Relaxed surfaces of CaP12Th10Ba (P63/mmc)

Miller indices refer to the conventional cell with roughly a = 4.2 Å, c = 82.6 Å. A slab's termination, or an adsorbate's site, needn't be the most stable one. Unless it was free, the lattice is the bulk crystal's, which may come from another functional.

A (0001) slab with Ba beyond the crystal's formula (3 Ba, 2 Ca, 24 P and 20 Th atoms), relaxed in r2SCAN:
49
Lattice="4.1774 0 0 -2.0887 3.6178 0 0 0 98.386" pbc="T T F"
Ba 0 0 8.074
P 0 2.412 10.017
Th 2.089 1.206 11.663
P 0 0 13.363
Th 0 2.412 15.065
P 2.089 1.206 16.731
Th 0 0 18.409
P 0 2.412 20.099
Th 2.089 1.206 21.773
P 0 0 23.476
Th 0 2.412 25.186
P 2.089 1.206 26.788
Ca 0 0 28.535
P 0 2.412 30.289
Th 2.089 1.206 31.887
P 0 0 33.597
Th 0 2.412 35.306
P 2.089 1.206 36.976
Th 0 0 38.657
P 0 2.412 40.339
Th 2.089 1.206 42.009
P 0 0 43.717
Th 0 2.412 45.433
P 2.089 1.206 47.026
Ba 0 0 49.193
P 2.089 1.206 51.36
Th 0 2.412 52.953
P 0 0 54.669
Th 2.089 1.206 56.377
P 0 2.412 58.047
Th 0 0 59.729
P 2.089 1.206 61.41
Th 0 2.412 63.08
P 0 0 64.789
Th 2.089 1.206 66.499
P 0 2.412 68.097
Ca 0 0 69.851
P 2.089 1.206 71.598
Th 0 2.412 73.2
P 0 0 74.909
Th 2.089 1.206 76.613
P 0 2.412 78.287
Th 0 0 79.977
P 2.089 1.206 81.655
Th 0 2.412 83.321
P 0 0 85.023
Th 2.089 1.206 86.723
P 0 2.412 88.369
Ba 0 0 90.312

A (0001) slab with Ca beyond the crystal's formula (2 Ba, 3 Ca, 24 P and 20 Th atoms), relaxed in r2SCAN:
49
Lattice="4.1774 0 0 -2.0887 3.6178 0 0 0 98.386" pbc="T T F"
Ca 0 0 8.099
P 0 2.412 9.568
Th 2.089 1.206 11.288
P 0 0 12.947
Th 0 2.412 14.628
P 2.089 1.206 16.314
Th 0 0 17.996
P 0 2.412 19.681
Th 2.089 1.206 21.354
P 0 0 23.058
Th 0 2.412 24.776
P 2.089 1.206 26.37
Ba 0 0 28.533
P 2.089 1.206 30.704
Th 0 2.412 32.296
P 0 0 34.013
Th 2.089 1.206 35.721
P 0 2.412 37.391
Th 0 0 39.072
P 2.089 1.206 40.754
Th 0 2.412 42.424
P 0 0 44.133
Th 2.089 1.206 45.842
P 0 2.412 47.442
Ca 0 0 49.193
P 2.089 1.206 50.944
Th 0 2.412 52.544
P 0 0 54.253
Th 2.089 1.206 55.962
P 0 2.412 57.632
Th 0 0 59.314
P 2.089 1.206 60.995
Th 0 2.412 62.665
P 0 0 64.373
Th 2.089 1.206 66.09
P 0 2.412 67.682
Ba 0 0 69.853
P 0 2.412 72.016
Th 2.089 1.206 73.61
P 0 0 75.328
Th 0 2.412 77.032
P 2.089 1.206 78.705
Th 0 0 80.39
P 0 2.412 82.072
Th 2.089 1.206 83.758
P 0 0 85.439
Th 0 2.412 87.098
P 2.089 1.206 88.818
Ca 0 0 90.287

A (0001) slab (4 Ba, 4 Ca, 48 P and 40 Th atoms), relaxed in r2SCAN:
96
Lattice="4.1774 0 0 0 7.2356 0 0 0 98.386" pbc="T T F"
Ba 0 7.167 8.223
P 2.089 1.171 10.034
P 0 4.858 10.146
Th 0 2.437 11.619
Th 2.089 6.005 11.693
P 0 0.026 13.393
P 2.089 3.598 13.382
Th 2.089 1.209 15.099
Th 0 4.821 15.089
P 0 2.413 16.764
P 2.089 6.028 16.76
Th 0 0.001 18.444
Th 2.089 3.62 18.444
P 2.089 1.207 20.123
P 0 4.826 20.123
Th 0 2.412 21.793
Th 2.089 6.031 21.792
P 0 0.001 23.5
P 2.089 3.619 23.5
Th 2.089 1.207 25.207
Th 0 4.825 25.206
P 0 2.413 26.806
P 2.089 6.031 26.806
Ca 0 0.001 28.554
Ca 2.089 3.619 28.555
P 2.089 1.207 30.303
P 0 4.825 30.303
Th 0 2.413 31.902
Th 2.089 6.031 31.902
P 0 0.002 33.609
P 2.089 3.619 33.609
Th 2.089 1.207 35.317
Th 0 4.825 35.317
P 0 2.414 36.986
P 2.089 6.031 36.986
Th 0 0.002 38.666
Th 2.089 3.62 38.666
P 2.089 1.208 40.346
P 0 4.826 40.346
Th 0 2.414 42.015
Th 2.089 6.032 42.015
P 0 0.002 43.721
P 2.089 3.62 43.721
Th 2.089 1.209 45.435
Th 0 4.826 45.435
P 0 2.414 47.027
P 2.089 6.032 47.027
Ba 0 0.002 49.193
Ba 2.089 3.62 49.193
P 0 2.414 51.359
P 2.089 6.032 51.359
Th 2.089 1.209 52.951
Th 0 4.826 52.951
P 0 0.002 54.665
P 2.089 3.62 54.665
Th 0 2.414 56.371
Th 2.089 6.032 56.371
P 2.089 1.208 58.04
P 0 4.826 58.04
Th 0 0.002 59.72
Th 2.089 3.62 59.72
P 0 2.414 61.4
P 2.089 6.031 61.4
Th 2.089 1.207 63.069
Th 0 4.825 63.069
P 0 0.002 64.777
P 2.089 3.619 64.777
Th 0 2.413 66.484
Th 2.089 6.031 66.484
P 2.089 1.207 68.083
P 0 4.825 68.083
Ca 0 0.001 69.831
Ca 2.089 3.619 69.831
P 0 2.413 71.58
P 2.089 6.031 71.58
Th 2.089 1.207 73.18
Th 0 4.825 73.179
P 0 0.001 74.886
P 2.089 3.619 74.886
Th 0 2.414 76.594
Th 2.089 6.03 76.593
P 2.089 1.208 78.263
P 0 4.825 78.263
Th 0 0.002 79.942
Th 2.089 3.619 79.942
P 0 2.41 81.626
P 2.089 6.031 81.622
Th 2.089 1.204 83.297
Th 0 4.827 83.287
P 2.089 3.643 84.993
P 0 7.216 85.004
Th 0 2.387 86.693
Th 2.089 6.055 86.767
P 2.089 1.24 88.24
P 0 4.789 88.352
Ba 2.089 3.549 90.163
